Relaxed surfaces of GeAsCuTe (P2/m)

Miller indices refer to the conventional cell with roughly a = 6.9 Å, b = 4.0 Å, c = 21.5 Å, beta = 96.1°. A slab's termination, or an adsorbate's site, needn't be the most stable one. Unless it was free, the lattice is the bulk crystal's, which may come from another functional.

A (001) slab (6 As, 6 Cu, 6 Ge and 6 Te atoms), relaxed in r2SCAN+rVV10:
24
Lattice="3.9698 0 0 0 7.0121 0 0 0 32.2511" pbc="T T F"
Te 0 1.801 7.063
As 1.985 5.388 7.247
Cu 1.985 0.584 8.064
Ge 0 4.202 8.076
Te 1.985 0.433 10.586
Te 0 3.985 10.739
Cu 1.985 2.724 11.52
Cu 0 6.326 11.562
As 1.985 2.761 13.863
As 0 6.291 13.891
Ge 0 1.594 14.888
Ge 1.985 5.1 14.887
Ge 0 1.62 17.363
Ge 1.985 5.126 17.364
As 1.985 0.454 18.388
As 0 3.935 18.36
Cu 1.985 0.49 20.731
Cu 0 3.9 20.689
Te 0 6.241 21.512
Te 1.985 2.782 21.665
Cu 1.985 2.63 24.187
Ge 0 6.024 24.175
As 1.985 4.838 25.004
Te 0 1.414 25.188

A (001) slab with CO2H added as an adsorbate (12 As, 1 C, 12 Cu, 12 Ge, 1 H, 2 O and 12 Te atoms), relaxed in r2SCAN+rVV10 with the first 40 atoms held:
52
Lattice="-7.9395 0 0 -3.9698 -7.0121 0 0 0 32.2511" pbc="T T F"
Te -7.94 -5.212 5.813
Te -3.97 -5.212 5.813
As -5.955 -1.624 5.997
As -1.985 -1.624 5.997
Cu -9.924 -6.428 6.814
Cu -5.955 -6.428 6.814
Ge -7.94 -2.81 6.826
Ge -3.97 -2.81 6.826
Te -9.924 -6.58 9.336
Te -5.955 -6.58 9.336
Te -7.94 -3.027 9.489
Te -3.97 -3.027 9.489
Cu -9.924 -4.288 10.27
Cu -5.955 -4.288 10.27
Cu -7.94 -0.686 10.312
Cu -3.97 -0.686 10.312
As -9.924 -4.252 12.613
As -5.955 -4.252 12.613
As -7.94 -0.721 12.641
As -3.97 -0.721 12.641
Ge -7.94 -5.418 13.638
Ge -3.97 -5.418 13.638
Ge -5.955 -1.912 13.637
Ge -1.985 -1.912 13.637
Ge -7.94 -5.392 16.113
Ge -3.97 -5.392 16.113
Ge -5.955 -1.886 16.114
Ge -1.985 -1.886 16.114
As -9.924 -6.559 17.138
As -5.955 -6.559 17.138
As -7.94 -3.077 17.11
As -3.97 -3.077 17.11
Cu -7.94 -3.112 19.439
Cu -3.97 -3.112 19.439
Cu -9.924 -6.522 19.481
Cu -5.955 -6.522 19.481
Te -7.94 -0.771 20.262
Te -3.97 -0.771 20.262
Te -9.924 -4.23 20.415
Te -5.955 -4.23 20.415
Cu -9.927 -4.369 22.941
Cu -5.954 -4.228 22.937
Ge -7.828 -0.819 22.923
Ge -4.079 -0.814 22.922
As -1.988 -2.069 23.483
As -5.951 -2.061 23.859
Te -7.914 -5.465 23.976
Te -3.997 -5.469 23.979
C -2.099 -1.814 25.454
O -8.815 -1.814 26.008
O -3.129 -1.749 26.067
H -0.99 -1.745 26.971

A (001) slab with CO2H added as an adsorbate (12 As, 1 C, 12 Cu, 12 Ge, 1 H, 2 O and 12 Te atoms), relaxed in r2SCAN+rVV10 with the first 40 atoms held:
52
Lattice="-7.9395 0 0 -3.9698 -7.0121 0 0 0 32.2511" pbc="T T F"
Te -7.94 -5.212 5.813
Te -3.97 -5.212 5.813
As -5.955 -1.624 5.997
As -1.985 -1.624 5.997
Cu -9.924 -6.428 6.814
Cu -5.955 -6.428 6.814
Ge -7.94 -2.81 6.826
Ge -3.97 -2.81 6.826
Te -9.924 -6.58 9.336
Te -5.955 -6.58 9.336
Te -7.94 -3.027 9.489
Te -3.97 -3.027 9.489
Cu -9.924 -4.288 10.27
Cu -5.955 -4.288 10.27
Cu -7.94 -0.686 10.312
Cu -3.97 -0.686 10.312
As -9.924 -4.252 12.613
As -5.955 -4.252 12.613
As -7.94 -0.721 12.641
As -3.97 -0.721 12.641
Ge -7.94 -5.418 13.638
Ge -3.97 -5.418 13.638
Ge -5.955 -1.912 13.637
Ge -1.985 -1.912 13.637
Ge -7.94 -5.392 16.113
Ge -3.97 -5.392 16.113
Ge -5.955 -1.886 16.114
Ge -1.985 -1.886 16.114
As -9.924 -6.559 17.138
As -5.955 -6.559 17.138
As -7.94 -3.077 17.11
As -3.97 -3.077 17.11
Cu -7.94 -3.112 19.439
Cu -3.97 -3.112 19.439
Cu -9.924 -6.522 19.481
Cu -5.955 -6.522 19.481
Te -7.94 -0.771 20.262
Te -3.97 -0.771 20.262
Te -9.924 -4.23 20.415
Te -5.955 -4.23 20.415
Cu -9.962 -4.451 22.946
Cu -5.97 -4.303 22.941
Ge -7.84 -0.883 22.924
Ge -4.074 -0.844 22.893
As -2.018 -2.161 23.471
As -5.934 -2.117 23.814
Te -4.022 -5.553 24.009
Te -7.934 -5.524 23.996
O -2.289 -1.683 25.282
O -8.317 -2.752 25.792
C -1.37 -2.141 26.114
H -1.622 -1.884 27.152

A (001) slab with CO2H added as an adsorbate (12 As, 1 C, 12 Cu, 12 Ge, 1 H, 2 O and 12 Te atoms), relaxed in HSE06+D4 with the first 40 atoms held:
52
Lattice="-7.9395 0 0 -3.9698 -7.0121 0 0 0 32.2511" pbc="T T F"
Te -7.94 -5.212 5.813
Te -3.97 -5.212 5.813
As -5.955 -1.624 5.997
As -1.985 -1.624 5.997
Cu -9.924 -6.428 6.814
Cu -5.955 -6.428 6.814
Ge -7.94 -2.81 6.826
Ge -3.97 -2.81 6.826
Te -9.924 -6.58 9.336
Te -5.955 -6.58 9.336
Te -7.94 -3.027 9.489
Te -3.97 -3.027 9.489
Cu -9.924 -4.288 10.27
Cu -5.955 -4.288 10.27
Cu -7.94 -0.686 10.312
Cu -3.97 -0.686 10.312
As -9.924 -4.252 12.613
As -5.955 -4.252 12.613
As -7.94 -0.721 12.641
As -3.97 -0.721 12.641
Ge -7.94 -5.418 13.638
Ge -3.97 -5.418 13.638
Ge -5.955 -1.912 13.637
Ge -1.985 -1.912 13.637
Ge -7.94 -5.392 16.113
Ge -3.97 -5.392 16.113
Ge -5.955 -1.886 16.114
Ge -1.985 -1.886 16.114
As -9.924 -6.559 17.138
As -5.955 -6.559 17.138
As -7.94 -3.077 17.11
As -3.97 -3.077 17.11
Cu -7.94 -3.112 19.439
Cu -3.97 -3.112 19.439
Cu -9.924 -6.522 19.481
Cu -5.955 -6.522 19.481
Te -7.94 -0.771 20.262
Te -3.97 -0.771 20.262
Te -9.924 -4.23 20.415
Te -5.955 -4.23 20.415
Ge -7.91 -1.493 22.72
Ge -4.022 -1.457 22.722
Cu -9.931 -5.134 22.841
Cu -5.968 -5.432 22.942
As -5.958 -3.043 22.912
As -2.011 -2.805 23.362
Te -8.039 -6.313 24.087
Te -3.893 -6.334 24.06
O -2.164 -2.166 25.155
O -8.039 -2.947 25.484
C -9.059 -2.443 25.89
H -1.274 -2.163 26.942
